Relaxed point defects in Sr2ZrTiN4 (P4mm)

Each is one defect in a periodic cell, named by the atoms that it adds and removes. Nearby atoms may have rearranged, and its site needn't be the most stable one. Unless it was free, the lattice is the bulk crystal's, which may come from another functional.

One N vacancy (N31Sr16Ti8Zr8, charge +3), loosely relaxed in r2SCAN:
63
Lattice="-7.9152 -7.9152 0 7.9152 -7.9152 0 0 -7.9152 8.0288" pbc="T T T"
Sr -2.163 -13.656 0.937
Sr 2.156 -13.668 0.945
Sr -5.743 -10.073 0.947
Sr 5.736 -10.088 0.939
Sr -1.974 -9.88 0.989
Sr 1.969 -9.88 0.983
Sr -1.954 -5.951 0.988
Sr 1.949 -5.953 0.982
N 0.013 -7.923 1.145
N 0.008 -11.996 1.191
N -3.957 -11.873 1.179
N 3.959 -11.885 1.179
N -4.05 -7.908 1.184
N 4.08 -7.908 1.185
N 0.009 -3.821 1.191
Zr -3.955 -11.871 3.226
Zr 0.003 -11.913 3.215
Zr 3.96 -11.873 3.226
Zr -3.976 -7.916 3.207
Zr 0.004 -7.915 3.156
Zr 3.984 -7.916 3.209
Zr 0.002 -3.918 3.214
Zr -0.003 -15.83 3.329
N 0.002 -9.902 4.008
N -1.976 -7.916 4.006
N 1.981 -7.916 4.021
N 0.001 -5.928 4.007
N -0.004 -17.76 4.11
N -1.95 -15.83 4.073
N 1.945 -15.83 4.051
N -3.956 -13.851 4.07
N -0.003 -13.901 4.11
N 3.957 -13.853 4.069
N -5.937 -11.859 4.061
N -1.977 -11.882 4.062
N 1.979 -11.886 4.062
N 5.938 -11.863 4.063
N -3.958 -9.892 4.07
N 3.959 -9.894 4.07
Ti -5.945 -13.852 4.648
Ti 5.941 -13.852 4.648
Ti -1.974 -9.894 4.65
Ti -1.998 -17.817 4.702
Ti 1.992 -17.813 4.696
Ti -1.998 -13.844 4.702
Ti 1.992 -13.847 4.696
Ti 1.97 -9.894 4.651
Sr 0.002 -7.914 6.345
N -1.997 -17.823 6.518
N 2.002 -17.816 6.511
N -5.969 -13.877 6.477
N 5.973 -13.885 6.477
N -2.002 -13.838 6.518
N 2.006 -13.843 6.511
Sr -3.966 -11.868 6.503
Sr 3.951 -11.872 6.502
N -1.938 -9.862 6.478
N 1.942 -9.87 6.481
Sr -0.004 -19.819 6.565
Sr -3.997 -15.835 6.566
Sr -0.005 -15.827 6.613
Sr 3.988 -15.834 6.569
Sr -0.005 -11.85 6.565

One N vacancy (N31Sr16Ti8Zr8, charge +1), loosely relaxed in r2SCAN:
63
Lattice="-7.9152 -7.9152 0 7.9152 -7.9152 0 0 -7.9152 8.0288" pbc="T T T"
Sr -2.067 -13.763 0.964
Sr 2.061 -13.757 0.969
Sr -5.838 -9.986 0.965
Sr 5.834 -9.986 0.958
Sr -1.979 -9.877 0.981
Sr 1.97 -9.88 0.979
Sr -1.96 -5.952 0.977
Sr 1.953 -5.953 0.978
N -3.954 -11.878 1.174
N 0.01 -11.875 1.18
N 3.963 -11.881 1.175
N -3.958 -7.907 1.18
N 0.006 -7.922 1.17
N 3.976 -7.908 1.182
N 0.01 -3.94 1.181
Zr -3.955 -11.872 3.205
Zr 0.004 -11.882 3.197
Zr 3.96 -11.873 3.206
Zr -3.964 -7.915 3.196
Zr 0.002 -7.915 3.187
Zr 3.969 -7.915 3.199
Zr 0.003 -3.948 3.198
Zr 0.002 -15.83 3.29
N -5.936 -11.87 4.048
N -1.978 -11.875 4.046
N 1.98 -11.875 4.05
N 5.936 -11.87 4.05
N -1.981 -7.915 4.039
N 1.98 -7.915 4.042
N -0.001 -17.792 4.076
N -1.96 -15.83 4.065
N 1.962 -15.831 4.069
N -3.954 -13.851 4.059
N 0.001 -13.868 4.074
N 3.955 -13.851 4.055
N -3.961 -9.895 4.056
N 0.002 -9.894 4.052
N 3.962 -9.894 4.057
N 0 -5.936 4.052
Ti -1.986 -17.815 4.678
Ti 1.981 -17.814 4.675
Ti -5.94 -13.852 4.659
Ti 5.934 -13.852 4.659
Ti -1.986 -13.847 4.675
Ti 1.981 -13.847 4.675
Ti -1.981 -9.894 4.656
Ti 1.976 -9.894 4.659
N -1.985 -17.821 6.499
N 1.989 -17.818 6.497
N -5.94 -13.861 6.487
N 5.945 -13.86 6.485
N -1.99 -13.842 6.496
N 1.992 -13.843 6.497
Sr -3.963 -11.87 6.533
Sr 3.951 -11.869 6.532
N -1.966 -9.885 6.483
N 1.97 -9.885 6.486
Sr 0.004 -7.913 6.495
Sr -0.006 -19.8 6.562
Sr -3.969 -15.836 6.561
Sr -0.002 -15.828 6.594
Sr 3.961 -15.835 6.564
Sr -0.007 -11.87 6.563

One N vacancy (N31Sr16Ti8Zr8, charge +2, atomic moments summing to 0.3 μB), relaxed in r2SCAN:
63
Lattice="-7.9152 -7.9152 0 7.9152 -7.9152 0 0 -7.9152 8.0288" pbc="T T T"
Sr -2.131 -13.707 0.953
Sr 2.127 -13.701 0.957
Sr -5.791 -10.046 0.956
Sr 5.786 -10.04 0.952
Sr -1.967 -9.875 0.974
Sr 1.96 -9.884 0.974
Sr -1.972 -5.955 0.976
Sr 1.963 -5.946 0.975
N -3.95 -11.87 1.181
N 0.009 -11.934 1.188
N 3.963 -11.874 1.18
N -4.008 -7.917 1.188
N 0.008 -7.913 1.159
N 4.025 -7.916 1.187
N 0.008 -3.898 1.188
Zr -3.955 -11.872 3.218
Zr 0.003 -11.891 3.204
Zr 3.96 -11.873 3.217
Zr -3.971 -7.915 3.204
Zr 0.004 -7.915 3.173
Zr 3.976 -7.915 3.204
Zr 0.002 -3.939 3.205
Zr -0.001 -15.83 3.291
N 0.002 -9.894 4.04
N -1.978 -7.915 4.026
N 1.98 -7.915 4.035
N 0.001 -5.936 4.04
N -0.001 -17.778 4.072
N -1.949 -15.83 4.059
N 1.947 -15.83 4.059
N -3.953 -13.851 4.067
N 0 -13.883 4.072
N 3.954 -13.852 4.067
N -5.937 -11.867 4.058
N -1.978 -11.876 4.059
N 1.979 -11.878 4.058
N 5.937 -11.869 4.06
N -3.962 -9.893 4.067
N 3.963 -9.894 4.066
Ti -1.99 -17.817 4.683
Ti 1.984 -17.815 4.681
Ti -5.942 -13.854 4.658
Ti 5.937 -13.855 4.657
Ti -1.989 -13.844 4.683
Ti 1.984 -13.845 4.682
Ti -1.978 -9.891 4.657
Ti 1.973 -9.892 4.658
Sr 0.001 -7.915 6.418
N -1.988 -17.82 6.5
N 1.991 -17.817 6.499
N -5.956 -13.872 6.487
N 5.962 -13.876 6.486
N -1.988 -13.841 6.501
N 1.99 -13.844 6.5
Sr -3.963 -11.872 6.523
Sr 3.951 -11.873 6.523
N -1.952 -9.869 6.485
N 1.959 -9.872 6.487
Sr -0.006 -19.806 6.569
Sr -3.981 -15.831 6.569
Sr -0.002 -15.832 6.599
Sr 3.971 -15.831 6.57
Sr -0.005 -11.855 6.569

One Sr vacancy (N32Sr15Ti8Zr8, charge -2), relaxed in r2SCAN:
63
Lattice="-7.9152 -7.9152 0 7.9152 -7.9152 0 0 -7.9152 8.0288" pbc="T T T"
Sr -1.96 -13.852 0.991
Sr -5.945 -9.87 0.992
Sr -1.985 -9.897 0.956
Sr 1.968 -9.917 0.992
Sr 5.932 -9.892 0.957
Sr -2.014 -5.936 0.992
Sr 1.974 -5.938 0.972
N -0.148 -15.988 1.191
N -3.966 -11.89 1.164
N -0.145 -11.712 1.19
N 4.119 -11.72 1.19
N -3.791 -8.06 1.189
N 0.027 -7.898 1.16
N 3.951 -7.896 1.164
N 0.031 -3.97 1.159
Zr 0.007 -15.824 3.172
Zr -3.948 -11.863 3.187
Zr 0.008 -11.877 3.171
Zr 3.955 -11.876 3.17
Zr -3.959 -7.91 3.169
Zr -0.01 -7.926 3.184
Zr 3.967 -7.922 3.188
Zr -0.009 -3.945 3.184
N -1.974 -15.825 4.048
N -3.948 -13.851 4.008
N -5.942 -11.858 3.99
N -1.973 -11.877 4.046
N 1.974 -7.929 3.99
N -0.018 -5.936 3.984
N 0.001 -17.799 4.062
N 1.981 -15.843 4.064
N -0.012 -13.851 4.073
N 3.972 -13.851 4.072
N 1.981 -11.858 4.067
N 5.928 -11.873 4.056
N -3.961 -9.888 4.057
N 0.001 -9.903 4.064
N 3.954 -9.898 4.057
N -1.987 -7.914 4.059
Ti -5.944 -13.851 4.597
Ti 1.976 -13.851 4.645
Ti -1.984 -17.808 4.665
Ti 1.974 -17.813 4.665
Ti -1.988 -13.851 4.665
Ti 5.938 -13.851 4.666
Ti -1.984 -9.894 4.667
Ti 1.974 -9.888 4.666
N -5.952 -13.851 6.376
N -1.982 -17.808 6.479
N 1.982 -17.834 6.501
Sr -0.019 -15.843 6.547
Sr 3.96 -15.838 6.547
N -2.003 -13.851 6.501
N 1.979 -13.851 6.477
N 5.966 -13.849 6.501
Sr -0.021 -11.861 6.547
Sr 3.961 -11.864 6.547
N -1.984 -9.896 6.481
N 1.981 -9.866 6.502
Sr 0.067 -19.856 6.668
Sr -4.041 -15.751 6.672
Sr -4.039 -11.95 6.672
Sr 0.067 -7.844 6.669

One Sr vacancy (N32Sr15Ti8Zr8, charge -1, atomic moments summing to 0.7 μB), relaxed in r2SCAN:
63
Lattice="-7.9152 -7.9152 0 7.9152 -7.9152 0 0 -7.9152 8.0288" pbc="T T T"
Sr -1.977 -13.854 0.986
Sr -5.944 -9.891 0.986
Sr -1.981 -9.891 0.965
Sr 1.97 -9.899 0.987
Sr 5.935 -9.891 0.966
Sr -1.994 -5.938 0.989
Sr 1.977 -5.934 0.969
N -0.155 -15.985 1.183
N -3.963 -11.881 1.166
N -0.157 -11.716 1.183
N 4.13 -11.722 1.183
N -3.785 -8.061 1.184
N 0.025 -7.907 1.163
N 3.948 -7.905 1.166
N 0.023 -3.962 1.163
Zr 0.005 -15.824 3.182
Zr -3.949 -11.862 3.191
Zr 0.006 -11.876 3.182
Zr 3.957 -11.876 3.182
Zr -3.958 -7.909 3.182
Zr -0.009 -7.927 3.189
Zr 3.967 -7.924 3.192
Zr -0.009 -3.944 3.189
N -3.946 -13.851 4.004
N -5.941 -11.856 3.993
N -1.971 -11.875 4.05
N 1.974 -7.93 3.993
N -0.019 -5.936 3.98
N -0.001 -17.796 4.062
N -1.971 -15.826 4.051
N 1.98 -15.843 4.062
N -0.013 -13.85 4.063
N 3.972 -13.85 4.063
N 1.98 -11.858 4.062
N 5.927 -11.871 4.061
N -3.959 -9.885 4.055
N -0.001 -9.906 4.063
N 3.956 -9.901 4.055
N -1.988 -7.915 4.062
Ti -5.943 -13.851 4.596
Ti 1.976 -13.851 4.646
Ti -1.984 -17.808 4.672
Ti 1.974 -17.811 4.667
Ti -1.99 -13.851 4.666
Ti 5.939 -13.851 4.667
Ti -1.984 -9.894 4.673
Ti 1.974 -9.891 4.668
N -5.95 -13.851 6.374
N -1.982 -17.808 6.484
N 1.982 -17.831 6.499
N -2.002 -13.85 6.499
N 1.976 -13.851 6.473
N 5.964 -13.849 6.498
N -1.983 -9.895 6.485
N 1.981 -9.869 6.5
Sr -0.023 -15.845 6.553
Sr 3.964 -15.839 6.553
Sr -0.022 -11.858 6.553
Sr 3.962 -11.862 6.553
Sr 0.065 -19.855 6.653
Sr -4.04 -15.751 6.658
Sr -4.041 -11.951 6.657
Sr 0.063 -7.846 6.653

One Zr vacancy (N32Sr16Ti8Zr7, charge -4), loosely relaxed in r2SCAN:
63
Lattice="-7.9152 -7.9152 0 7.9152 -7.9152 0 0 -7.9152 8.0288" pbc="T T T"
N -0.002 -15.822 0.719
Sr -1.82 -14.019 1.003
Sr 1.809 -14.024 0.999
Sr -1.994 -9.915 0.984
Sr 1.986 -9.905 0.982
Sr -6.117 -9.722 0.997
Sr 6.106 -9.726 1
Sr -2.004 -5.916 0.985
Sr 1.995 -5.924 0.983
N -3.949 -11.868 1.141
N 3.97 -11.865 1.141
N 0.01 -11.931 1.189
N -4.008 -7.919 1.185
N 0.017 -7.91 1.174
N 4.018 -7.918 1.196
N 0.007 -3.906 1.19
Zr -3.953 -11.875 3.154
Zr 0.005 -11.9 3.235
Zr 3.962 -11.868 3.155
Zr -3.984 -7.914 3.232
Zr 0.001 -7.913 3.181
Zr 3.988 -7.913 3.241
Zr 0.004 -3.927 3.237
N -3.968 -13.836 4.017
N 3.971 -13.833 3.994
N -5.92 -11.883 3.999
N -1.993 -11.864 3.998
N 1.996 -11.859 4
N 5.921 -11.879 3.999
N -3.945 -9.91 3.994
N -0.001 -9.898 4.027
N 3.947 -9.906 4.015
N -1.985 -7.914 4.026
N 1.982 -7.913 4.023
N -0.002 -5.929 4.029
N 0.003 -17.924 4.331
N -2.089 -15.829 4.322
N 2.102 -15.829 4.331
N 0.004 -13.734 4.328
Ti -5.915 -13.826 4.631
Ti 5.908 -13.824 4.629
Ti -2.007 -9.92 4.627
Ti 2.001 -9.917 4.632
Ti -1.949 -17.777 4.697
Ti 1.947 -17.778 4.697
Ti -1.948 -13.882 4.699
Ti 1.947 -13.88 4.697
Sr -0.006 -15.828 6.229
N -2.013 -9.928 6.449
Sr -0.005 -7.917 6.391
N -2.028 -17.857 6.545
N 2.039 -17.862 6.544
N -5.908 -13.816 6.454
N -2.026 -13.798 6.546
N 2.038 -13.795 6.544
N 5.904 -13.816 6.451
N 2.011 -9.925 6.455
Sr -0.007 -19.767 6.565
Sr -3.945 -15.827 6.565
Sr 3.939 -15.828 6.565
Sr -3.963 -11.872 6.596
Sr -0.005 -11.887 6.564
Sr 3.954 -11.873 6.595

One Zr vacancy (N32Sr16Ti8Zr7, charge -3, atomic moments summing to 0.7 μB), loosely relaxed in r2SCAN:
63
Lattice="-7.9152 -7.9152 0 7.9152 -7.9152 0 0 -7.9152 8.0288" pbc="T T T"
N 0.002 -15.835 0.766
Sr -1.92 -13.915 0.995
Sr 1.913 -13.911 0.995
Sr -1.985 -9.895 0.98
Sr 1.972 -9.891 0.974
Sr -5.987 -9.832 0.997
Sr 5.98 -9.828 0.997
Sr -1.971 -5.932 0.98
Sr 1.958 -5.936 0.978
N -3.949 -11.877 1.137
N 3.967 -11.876 1.138
N 0.007 -11.939 1.186
N -4.014 -7.908 1.183
N 0.013 -7.918 1.184
N 4.027 -7.907 1.191
N 0.007 -3.876 1.186
Zr -3.954 -11.873 3.164
Zr 0.005 -11.897 3.236
Zr 3.962 -11.87 3.164
Zr -3.982 -7.914 3.234
Zr 0.001 -7.913 3.186
Zr 3.988 -7.914 3.238
Zr 0.005 -3.931 3.234
N -3.971 -13.836 4.018
N 3.974 -13.834 4.004
N -5.92 -11.886 4.006
N -1.993 -11.859 4.002
N 1.996 -11.857 4.007
N 5.922 -11.884 4.002
N -3.941 -9.91 4.005
N 0 -9.894 4.048
N 3.944 -9.907 4.017
N -1.98 -7.914 4.047
N 1.979 -7.914 4.037
N 0 -5.933 4.048
N 0.002 -17.919 4.304
N -2.083 -15.829 4.303
N 2.093 -15.829 4.303
N 0.002 -13.74 4.304
Ti -5.92 -13.832 4.642
Ti 5.915 -13.831 4.64
Ti -2 -9.913 4.64
Ti 1.995 -9.911 4.643
Ti -1.95 -17.778 4.69
Ti 1.947 -17.779 4.687
Ti -1.95 -13.881 4.69
Ti 1.947 -13.88 4.689
Sr -0.004 -15.827 6.206
Sr -0.008 -7.911 6.44
N -2.023 -17.856 6.536
N 2.034 -17.858 6.533
N -5.92 -13.835 6.474
N -2.027 -13.802 6.537
N 2.037 -13.8 6.536
N 5.92 -13.829 6.471
N -1.991 -9.913 6.472
N 1.991 -9.907 6.475
Sr -0.004 -19.754 6.551
Sr -3.931 -15.832 6.55
Sr 3.924 -15.832 6.55
Sr -3.962 -11.869 6.562
Sr -0.005 -11.91 6.551
Sr 3.953 -11.869 6.562

One Ti vacancy (N32Sr16Ti7Zr8, charge -4), loosely relaxed in r2SCAN:
63
Lattice="-7.9152 -7.9152 0 7.9152 -7.9152 0 0 -7.9152 8.0288" pbc="T T T"
Sr -1.974 -9.891 0.95
Sr -1.98 -13.85 0.978
Sr -5.942 -9.888 0.978
Sr 1.973 -9.898 0.978
Sr 5.941 -9.895 0.953
Sr -1.989 -5.935 0.976
N -0.025 -15.858 1.118
Sr 1.988 -13.85 1.083
N -0.026 -11.842 1.116
N 3.99 -11.844 1.122
N -3.925 -7.943 1.121
N -3.901 -11.816 1.227
N -0.041 -7.955 1.224
N 4.015 -7.969 1.226
Sr 1.982 -5.935 1.195
N -0.042 -3.915 1.225
Zr 0.007 -15.828 3.165
Zr 0.007 -11.873 3.162
Zr 3.957 -11.877 3.171
Zr -3.926 -11.845 3.237
Zr -3.96 -7.909 3.169
Zr -0.019 -7.938 3.235
Zr 3.99 -7.941 3.236
Zr -0.019 -3.934 3.235
N 1.977 -16.032 3.765
N 4.151 -13.851 3.783
N -0.208 -13.849 3.752
N 1.977 -11.667 3.761
N -3.959 -13.85 4.043
N -5.93 -11.878 4.041
N 1.985 -7.908 4.041
N -0.019 -17.825 4.116
N -1.989 -15.855 4.117
N 5.952 -11.852 4.102
N -1.988 -11.846 4.117
N -3.931 -9.902 4.114
N -0.02 -9.877 4.116
N 3.984 -9.883 4.114
N -1.964 -7.934 4.1
N 0.013 -5.936 4.055
Ti 1.977 -17.803 4.63
Ti -1.973 -13.851 4.631
Ti 5.93 -13.85 4.629
Ti 1.977 -9.897 4.63
Ti -1.978 -17.809 4.716
Ti -5.934 -13.85 4.671
Ti -1.978 -9.892 4.718
N -1.972 -17.805 6.537
N 1.983 -17.749 6.49
Sr 0.176 -15.655 6.543
Sr 3.768 -15.641 6.538
N 5.879 -13.851 6.488
N -5.934 -13.85 6.505
N -1.91 -13.849 6.491
Sr 3.768 -12.06 6.538
Sr 0.178 -12.045 6.545
N 1.984 -9.952 6.49
N -1.971 -9.894 6.539
Sr -0.043 -19.75 6.556
Sr -3.922 -15.867 6.555
Sr -3.922 -11.833 6.555
Sr -0.041 -7.952 6.557
N 1.979 -13.851 6.934

One Ti vacancy (N32Sr16Ti7Zr8, charge -3, atomic moments summing to 0.7 μB), loosely relaxed in r2SCAN:
63
Lattice="-7.9152 -7.9152 0 7.9152 -7.9152 0 0 -7.9152 8.0288" pbc="T T T"
Sr -1.965 -13.852 0.988
Sr -5.944 -9.874 0.985
Sr -1.975 -9.891 0.972
Sr 1.971 -9.914 0.985
Sr 5.941 -9.892 0.971
Sr -1.998 -5.936 0.984
N -0.021 -15.855 1.131
Sr 1.991 -13.849 1.082
N -0.024 -11.845 1.131
N 3.99 -11.845 1.133
N -3.928 -7.94 1.134
Sr 1.989 -5.935 1.115
N -3.925 -11.842 1.205
N -0.013 -7.93 1.203
N 3.989 -7.944 1.205
N -0.015 -3.941 1.202
Zr 0.01 -15.825 3.176
Zr 0.01 -11.876 3.176
Zr 3.952 -11.882 3.179
Zr -3.93 -11.85 3.227
Zr -3.963 -7.903 3.18
Zr -0.014 -7.933 3.225
Zr 3.985 -7.936 3.227
Zr -0.014 -3.938 3.225
N 1.977 -16.022 3.799
N -0.199 -13.85 3.783
N 4.139 -13.85 3.824
N 1.977 -11.678 3.798
N -3.962 -13.85 4.031
N -5.931 -11.881 4.027
N 1.985 -7.905 4.027
N 0.016 -5.935 4.042
N -0.021 -17.826 4.117
N -1.991 -15.856 4.119
N 5.953 -11.853 4.1
N -1.991 -11.845 4.119
N -3.932 -9.903 4.113
N -0.021 -9.874 4.117
N 3.983 -9.882 4.113
N -1.962 -7.933 4.1
Ti 1.977 -17.803 4.634
Ti -1.972 -13.851 4.635
Ti 5.93 -13.85 4.634
Ti 1.977 -9.898 4.634
Ti -1.98 -17.81 4.708
Ti -5.934 -13.85 4.667
Ti -1.98 -9.891 4.708
N -1.978 -17.81 6.541
N 1.985 -17.746 6.494
Sr 0.068 -15.763 6.543
Sr 3.883 -15.75 6.539
N -5.936 -13.85 6.5
N -1.91 -13.85 6.495
N 5.881 -13.849 6.494
Sr 3.881 -11.95 6.539
Sr 0.068 -11.938 6.543
N 1.985 -9.954 6.494
N -1.978 -9.89 6.541
Sr -0.027 -19.761 6.562
Sr -3.937 -15.853 6.561
Sr -3.937 -11.848 6.561
Sr -0.028 -7.94 6.562
N 1.976 -13.851 6.843

One interstitial N atom (N33Sr16Ti8Zr8, charge +1), loosely relaxed in r2SCAN:
65
Lattice="-7.9152 -7.9152 0 7.9152 -7.9152 0 0 -7.9152 8.0288" pbc="T T T"
Sr -2.181 -13.678 0.929
Sr -5.768 -10.052 0.935
Sr 5.8 -9.987 0.949
Sr 2.077 -13.723 0.953
Sr -1.976 -9.856 0.991
Sr 1.937 -9.876 0.986
Sr 1.925 -5.957 0.988
Sr -1.978 -5.927 0.985
N 0.516 -16.172 1.119
N -0.539 -15.464 1.119
N -3.967 -11.863 1.21
N -0.011 -11.906 1.19
N 3.951 -11.859 1.168
N -3.98 -7.893 1.19
N -0.011 -7.906 1.179
N 3.961 -7.91 1.192
N 0 -3.897 1.192
Zr -3.972 -11.861 3.239
Zr -0.019 -11.889 3.209
Zr 3.941 -11.86 3.2
Zr -3.999 -7.907 3.213
Zr -0.017 -7.903 3.196
Zr 3.963 -7.898 3.216
Zr -0.013 -3.918 3.211
Zr -0.01 -15.823 3.275
N 3.932 -13.837 4.043
N 1.961 -11.868 4.035
N 5.917 -11.85 4.038
N -0.019 -9.89 4.038
N 3.95 -9.883 4.049
N -2.007 -7.907 4.025
N 1.968 -7.9 4.029
N -0.014 -5.916 4.04
N -0.018 -17.774 4.112
N -1.981 -15.824 4.122
N -0.008 -13.864 4.11
N -3.969 -13.839 4.087
N -5.956 -11.857 4.071
N -1.993 -11.867 4.075
N -3.978 -9.883 4.083
N 1.952 -15.815 4.152
Ti 5.912 -13.832 4.641
Ti 1.962 -9.887 4.645
Ti -2.004 -17.797 4.698
Ti 1.966 -17.798 4.708
Ti -5.962 -13.842 4.667
Ti -2.001 -13.841 4.701
Ti 1.967 -13.837 4.7
Ti -1.994 -9.879 4.664
N -2.014 -17.819 6.519
N 1.974 -17.812 6.526
N -5.972 -13.857 6.494
N -2.001 -13.829 6.52
N 1.981 -13.812 6.522
N 5.901 -13.808 6.451
Sr -3.982 -11.863 6.541
Sr 3.934 -11.86 6.51
N -1.979 -9.869 6.491
N 1.987 -9.912 6.456
Sr -0.022 -19.794 6.582
Sr -3.998 -15.822 6.576
Sr -0.023 -15.819 6.602
Sr 3.95 -15.812 6.578
Sr -0.025 -11.841 6.583
Sr -0.032 -7.898 6.561

One interstitial N atom (N33Sr16Ti8Zr8, charge +3), loosely relaxed in r2SCAN:
65
Lattice="-7.9152 -7.9152 0 7.9152 -7.9152 0 0 -7.9152 8.0288" pbc="T T T"
Sr 1.981 -13.369 0.814
Sr -5.937 -10.376 0.812
Sr -2.098 -13.76 0.962
Sr -1.85 -9.999 0.972
Sr 5.817 -9.983 0.961
Sr 1.986 -9.829 1.025
Sr 1.977 -6 1.02
Sr -1.843 -5.834 0.971
N 0.747 -15.829 1.122
N -4.773 -7.915 1.141
N -3.865 -11.856 1.189
N -0.073 -11.893 1.191
N 4.055 -11.891 1.189
N -0.003 -7.919 1.153
N 3.983 -7.913 1.153
N -0.076 -3.934 1.189
N -5.973 -7.913 1.72
Zr -3.933 -11.874 3.217
Zr -0.021 -11.872 3.221
Zr 3.985 -11.872 3.217
Zr -0.032 -7.914 3.163
Zr 3.997 -7.915 3.164
Zr -0.021 -3.957 3.216
Zr 0.214 -15.832 3.34
Zr -4.169 -7.914 3.338
N -2.098 -7.914 3.848
N -1.863 -15.83 3.871
N -3.923 -13.868 4.044
N -5.937 -11.904 3.972
N 1.98 -11.841 3.97
N -0.031 -9.876 4.044
N 3.994 -9.877 4.044
N 1.981 -7.914 3.966
N -0.03 -5.952 4.042
N 0.052 -17.802 4.1
N 0.052 -13.86 4.098
N 3.912 -13.859 4.094
N -1.98 -11.872 4.142
N 5.938 -11.872 4.142
N -4.006 -9.886 4.093
N 1.985 -15.832 4.595
Ti -5.936 -13.856 4.608
Ti 1.98 -9.888 4.604
Ti -1.965 -17.771 4.661
Ti -1.966 -13.889 4.659
Ti 5.921 -13.886 4.653
Ti -1.997 -9.858 4.652
Ti 1.979 -17.889 4.803
Ti 1.98 -13.775 4.795
N -5.933 -13.844 6.422
N 1.981 -9.901 6.419
Sr -0.06 -19.808 6.516
N -2.003 -17.728 6.486
Sr -4.063 -15.832 6.504
N -2.007 -13.931 6.484
N 5.965 -13.938 6.477
Sr -3.906 -11.889 6.514
Sr -0.06 -11.856 6.516
Sr 4.013 -11.853 6.514
N -1.949 -9.808 6.476
Sr 0.1 -7.914 6.494
N 1.977 -18.043 6.604
Sr -0.01 -15.828 6.618
Sr 3.963 -15.834 6.62
N 1.983 -13.616 6.597

One interstitial N atom (N33Sr16Ti8Zr8, charge -1), loosely relaxed in r2SCAN:
65
Lattice="-7.9152 -7.9152 0 7.9152 -7.9152 0 0 -7.9152 8.0288" pbc="T T T"
Sr 2.105 -13.674 0.947
Sr -1.891 -13.974 0.984
Sr 5.807 -10.066 0.953
Sr -1.987 -9.904 0.979
Sr 1.944 -9.858 0.977
Sr -6.026 -9.783 0.984
Sr -1.954 -5.973 0.978
Sr 1.983 -5.927 0.977
N -0.439 -16.398 1.092
N 0.455 -15.266 1.094
N -3.945 -11.877 1.154
N 3.968 -11.876 1.212
N 0.03 -11.771 1.187
N -3.863 -7.91 1.183
N 0.009 -7.916 1.196
N 3.879 -7.929 1.183
N -0.014 -4.064 1.186
Zr 0.011 -15.828 3.149
Zr -3.952 -11.876 3.164
Zr 0.011 -11.87 3.198
Zr 3.963 -11.873 3.231
Zr -3.951 -7.912 3.194
Zr 0.002 -7.916 3.22
Zr 3.959 -7.921 3.195
Zr -0.001 -3.962 3.198
N -1.961 -15.821 4.031
N -3.953 -13.854 4.034
N -5.932 -11.872 4.016
N -1.977 -11.882 4.02
N -3.956 -9.899 4.019
N 0.007 -17.805 4.09
N 1.971 -15.844 4.057
N 0.001 -13.86 4.083
N 3.958 -13.853 4.072
N 1.981 -11.874 4.073
N 5.938 -11.869 4.073
N 0.004 -9.9 4.067
N 3.96 -9.89 4.079
N -1.982 -7.911 4.064
N 1.981 -7.92 4.056
N -0.005 -5.931 4.062
Ti -5.931 -13.845 4.646
Ti -1.99 -9.905 4.647
Ti -1.968 -17.802 4.669
Ti 1.972 -17.81 4.658
Ti -1.973 -13.856 4.657
Ti 1.97 -13.86 4.671
Ti 5.935 -13.858 4.682
Ti 1.975 -9.89 4.682
N -1.969 -17.798 6.494
N 1.994 -17.819 6.487
N -1.983 -13.851 6.486
N 1.979 -13.862 6.495
N 5.935 -13.86 6.507
N -5.873 -13.788 6.454
Sr -3.959 -11.877 6.51
N -2.034 -9.954 6.455
N 1.982 -9.888 6.508
Sr -0.007 -19.797 6.581
Sr -3.973 -15.82 6.579
Sr -0.002 -15.834 6.554
Sr 3.962 -15.837 6.58
Sr -0.002 -11.867 6.582
Sr 3.954 -11.872 6.599
Sr -0.011 -7.925 6.654

One interstitial N atom (N33Sr16Ti8Zr8, charge -3), loosely relaxed in r2SCAN:
65
Lattice="-7.9152 -7.9152 0 7.9152 -7.9152 0 0 -7.9152 8.0288" pbc="T T T"
Sr 1.969 -13.596 0.76
Sr -1.979 -13.897 0.983
Sr -2.029 -9.873 0.971
Sr 1.98 -9.875 1.025
Sr 5.941 -9.867 0.975
Sr -5.935 -9.842 0.95
Sr -1.983 -5.977 0.987
Sr 1.949 -5.919 1.001
N -0.179 -15.918 1.125
N -3.961 -11.867 1.135
N -3.801 -7.979 1.122
N 0.011 -3.918 1.13
N -0.047 -11.882 1.205
N 3.995 -11.897 1.201
N -0.014 -7.945 1.152
N 3.955 -7.927 1.158
N 1.967 -14.68 2.752
Zr 0.198 -15.721 3.158
Zr -3.98 -11.857 3.158
Zr -0.02 -11.891 3.23
Zr 3.97 -11.884 3.227
Zr -0.043 -7.929 3.17
Zr 3.985 -7.929 3.174
Zr -4.168 -7.805 3.161
Zr 0.015 -3.933 3.155
N 1.965 -7.948 3.915
N -0.008 -5.941 3.924
N 0.058 -17.771 3.99
N -1.941 -15.804 4.017
N -3.969 -13.865 3.964
N -5.942 -11.913 3.976
N -2.027 -11.855 4.047
N 1.972 -11.807 4.036
N 5.973 -11.837 4.035
N -4.016 -9.865 3.962
N -2.028 -7.888 4.044
N -0.043 -9.896 4.061
N 3.982 -9.889 4.067
N -0.071 -13.785 4.285
N 4.024 -13.776 4.269
Ti -5.95 -13.88 4.541
Ti -1.932 -17.774 4.632
Ti 1.968 -13.866 4.634
Ti -2.047 -9.862 4.633
Ti 1.967 -9.885 4.634
Ti -2.002 -13.867 4.68
Ti 5.942 -13.864 4.676
Ti 1.975 -17.823 4.788
N 1.992 -15.936 4.814
N -5.956 -13.944 6.343
N -1.926 -17.794 6.461
Sr 0.039 -15.786 6.534
Sr 3.902 -15.776 6.543
N -2.067 -13.868 6.52
N 6.016 -13.854 6.514
Sr 0.003 -11.909 6.536
Sr 3.919 -11.899 6.536
N -2.042 -9.887 6.461
N 1.97 -9.863 6.469
Sr -0.045 -19.791 6.553
N 1.972 -18.13 6.632
Sr -3.954 -15.847 6.567
N 1.988 -13.736 6.582
Sr -3.934 -11.873 6.551
Sr -0.029 -7.922 6.569
